Relaxed structures from a DFT study of NH2 adsorbed on Ru(0001) precovered with 11.8 O per nm²

They can include metastable forms and reference structures, such as a clean host or a free molecule. Learned potentials proposed many of the starting structures, and made any amorphous part.

A slab (H2NO12Ru64), relaxed in rev-vdW-DF2 with the first 32 atoms held:
79
Lattice="10.8425 0 0 -5.4212 9.3898 0 0 0 22.5" pbc="T T F"
Ru 0 1.565 6
Ru 2.711 1.565 6
Ru 5.421 1.565 6
Ru 8.132 1.565 6
Ru -1.355 3.912 6
Ru 1.355 3.912 6
Ru 4.066 3.912 6
Ru 6.777 3.912 6
Ru -2.711 6.26 6
Ru 0 6.26 6
Ru 2.711 6.26 6
Ru 5.421 6.26 6
Ru -4.066 8.607 6
Ru -1.355 8.607 6
Ru 1.355 8.607 6
Ru 4.066 8.607 6
Ru 1.355 0.783 8.138
Ru 4.066 0.783 8.138
Ru 6.777 0.783 8.138
Ru 9.487 0.783 8.138
Ru 0 3.13 8.138
Ru 2.711 3.13 8.138
Ru 5.421 3.13 8.138
Ru 8.132 3.13 8.138
Ru -1.355 5.477 8.138
Ru 1.355 5.477 8.138
Ru 4.066 5.477 8.138
Ru 6.777 5.477 8.138
Ru -2.711 7.825 8.138
Ru 0 7.825 8.138
Ru 2.711 7.825 8.138
Ru 5.421 7.825 8.138
Ru 5.436 1.566 10.238
Ru 4.074 3.913 10.245
Ru -2.709 6.248 10.238
Ru 5.415 6.252 10.247
Ru 2.708 1.547 10.3
Ru -0.018 1.573 10.267
Ru 8.125 1.554 10.267
Ru -1.36 3.925 10.265
Ru 1.331 3.91 10.258
Ru 6.768 3.919 10.313
Ru -0.009 6.248 10.26
Ru 2.711 6.258 10.297
Ru -4.09 8.628 10.271
Ru -1.343 8.628 10.263
Ru 1.354 8.62 10.26
Ru 4.057 8.617 10.259
Ru -2.716 7.821 12.288
Ru 2.701 3.128 12.382
Ru 5.418 3.12 12.401
Ru 8.099 3.15 12.425
Ru 6.78 5.472 12.425
Ru -0.012 7.828 12.402
Ru 5.426 7.829 12.412
Ru 1.452 0.706 12.479
Ru 3.975 0.713 12.481
Ru 6.744 0.789 12.462
Ru 9.505 0.763 12.474
Ru 0.012 3.125 12.479
Ru 4.101 5.446 12.469
Ru -1.388 5.488 12.476
Ru 1.344 5.462 12.491
Ru 2.711 7.831 12.493
O 0.077 1.51 13.647
O 5.356 1.562 13.643
O 8.097 1.61 13.664
O 1.393 3.847 13.696
O 4.086 3.836 13.664
O -1.423 3.909 13.686
O 2.728 6.24 13.666
O -0.049 6.315 13.675
O 5.482 6.264 13.67
O -2.748 6.38 13.659
O 1.284 8.617 13.677
O 4.128 8.598 13.697
N 2.716 0.579 14.12
H 2.714 1.4 14.739
H -2.698 9.117 14.691

A slab (H2NO12Ru64), relaxed in rev-vdW-DF2 with the first 32 atoms held:
79
Lattice="10.8425 0 0 -5.4212 9.3898 0 0 0 22.5" pbc="T T F"
Ru 0 1.565 6
Ru 2.711 1.565 6
Ru 5.421 1.565 6
Ru 8.132 1.565 6
Ru -1.355 3.912 6
Ru 1.355 3.912 6
Ru 4.066 3.912 6
Ru 6.777 3.912 6
Ru -2.711 6.26 6
Ru 0 6.26 6
Ru 2.711 6.26 6
Ru 5.421 6.26 6
Ru -4.066 8.607 6
Ru -1.355 8.607 6
Ru 1.355 8.607 6
Ru 4.066 8.607 6
Ru 1.355 0.783 8.138
Ru 4.066 0.783 8.138
Ru 6.777 0.783 8.138
Ru 9.487 0.783 8.138
Ru 0 3.13 8.138
Ru 2.711 3.13 8.138
Ru 5.421 3.13 8.138
Ru 8.132 3.13 8.138
Ru -1.355 5.477 8.138
Ru 1.355 5.477 8.138
Ru 4.066 5.477 8.138
Ru 6.777 5.477 8.138
Ru -2.711 7.825 8.138
Ru 0 7.825 8.138
Ru 2.711 7.825 8.138
Ru 5.421 7.825 8.138
Ru 5.403 1.599 10.239
Ru 1.344 3.913 10.246
Ru 4.078 3.904 10.25
Ru -2.716 6.281 10.241
Ru -4.051 8.604 10.239
Ru -1.373 8.604 10.25
Ru 1.376 8.586 10.238
Ru -0.018 1.575 10.274
Ru 2.712 1.57 10.305
Ru 8.158 1.586 10.317
Ru -1.359 3.904 10.27
Ru 6.769 3.918 10.257
Ru -0.003 6.268 10.304
Ru 2.702 6.281 10.25
Ru 5.421 6.266 10.309
Ru 4.058 8.604 10.263
Ru 6.743 0.763 12.326
Ru 1.388 0.791 12.404
Ru 4.036 0.792 12.419
Ru 2.719 3.107 12.424
Ru -1.333 5.502 12.404
Ru 1.337 5.494 12.422
Ru 4.085 5.485 12.422
Ru 6.751 5.478 12.424
Ru -2.722 7.826 12.446
Ru -0.008 7.797 12.42
Ru 5.412 7.805 12.422
Ru 5.419 3.14 12.465
Ru 0.036 3.158 12.454
Ru 2.712 7.825 12.464
Ru 9.438 0.802 12.628
Ru 8.129 3.076 12.629
O 5.421 1.54 13.639
O -2.712 6.254 13.641
O -4.075 8.612 13.649
O 1.331 8.62 13.643
O 0.131 1.584 13.679
O 1.391 3.932 13.66
O 4.055 3.916 13.662
O -1.273 4.022 13.686
O 6.712 3.985 13.719
O 2.708 6.247 13.652
O 4.097 8.509 13.716
O -1.361 8.605 13.653
N 8.46 1.753 14.175
H 7.685 1.306 14.679
H 9.137 2.143 14.846

A slab (H2NO12Ru64), relaxed in rev-vdW-DF2 with the first 32 atoms held:
79
Lattice="10.8425 0 0 -5.4212 9.3898 0 0 0 22.5" pbc="T T F"
Ru 0 1.565 6
Ru 2.711 1.565 6
Ru 5.421 1.565 6
Ru 8.132 1.565 6
Ru -1.355 3.912 6
Ru 1.355 3.912 6
Ru 4.066 3.912 6
Ru 6.777 3.912 6
Ru -2.711 6.26 6
Ru 0 6.26 6
Ru 2.711 6.26 6
Ru 5.421 6.26 6
Ru -4.066 8.607 6
Ru -1.355 8.607 6
Ru 1.355 8.607 6
Ru 4.066 8.607 6
Ru 1.355 0.783 8.138
Ru 4.066 0.783 8.138
Ru 6.777 0.783 8.138
Ru 9.487 0.783 8.138
Ru 0 3.13 8.138
Ru 2.711 3.13 8.138
Ru 5.421 3.13 8.138
Ru 8.132 3.13 8.138
Ru -1.355 5.477 8.138
Ru 1.355 5.477 8.138
Ru 4.066 5.477 8.138
Ru 6.777 5.477 8.138
Ru -2.711 7.825 8.138
Ru 0 7.825 8.138
Ru 2.711 7.825 8.138
Ru 5.421 7.825 8.138
Ru 5.403 1.592 10.242
Ru 1.365 3.91 10.248
Ru 0.001 6.278 10.249
Ru 5.424 6.279 10.248
Ru -4.087 8.611 10.248
Ru 1.35 8.591 10.241
Ru 4.08 8.591 10.238
Ru -0.011 1.563 10.31
Ru 2.709 1.578 10.267
Ru 8.143 1.595 10.313
Ru -1.381 3.912 10.255
Ru 4.058 3.912 10.265
Ru 6.784 3.917 10.259
Ru -2.718 6.265 10.303
Ru 2.708 6.27 10.306
Ru -1.347 8.612 10.266
Ru 6.74 0.8 12.343
Ru 1.342 0.8 12.426
Ru 0.02 3.132 12.4
Ru 1.389 5.498 12.434
Ru 4.049 5.496 12.416
Ru 6.829 5.476 12.424
Ru -1.352 5.551 12.413
Ru -2.716 7.802 12.411
Ru 2.724 7.824 12.39
Ru 5.432 7.826 12.447
Ru 4.07 0.801 12.512
Ru 9.492 0.826 12.49
Ru 2.689 3.147 12.47
Ru 5.453 3.119 12.495
Ru 0.02 7.804 12.459
Ru 8.169 3.05 12.595
O -1.301 4.019 13.638
O 5.439 6.25 13.639
O 1.421 8.633 13.63
O 4.064 8.592 13.646
O 2.643 1.578 13.692
O 5.499 1.552 13.717
O 1.341 3.93 13.673
O 4.046 3.967 13.663
O 6.822 3.977 13.714
O 0.035 6.263 13.683
O -1.378 8.545 13.661
O -4.057 8.613 13.653
N 8.688 1.753 14.134
H 7.987 1.225 14.667
H 9.316 2.249 14.778
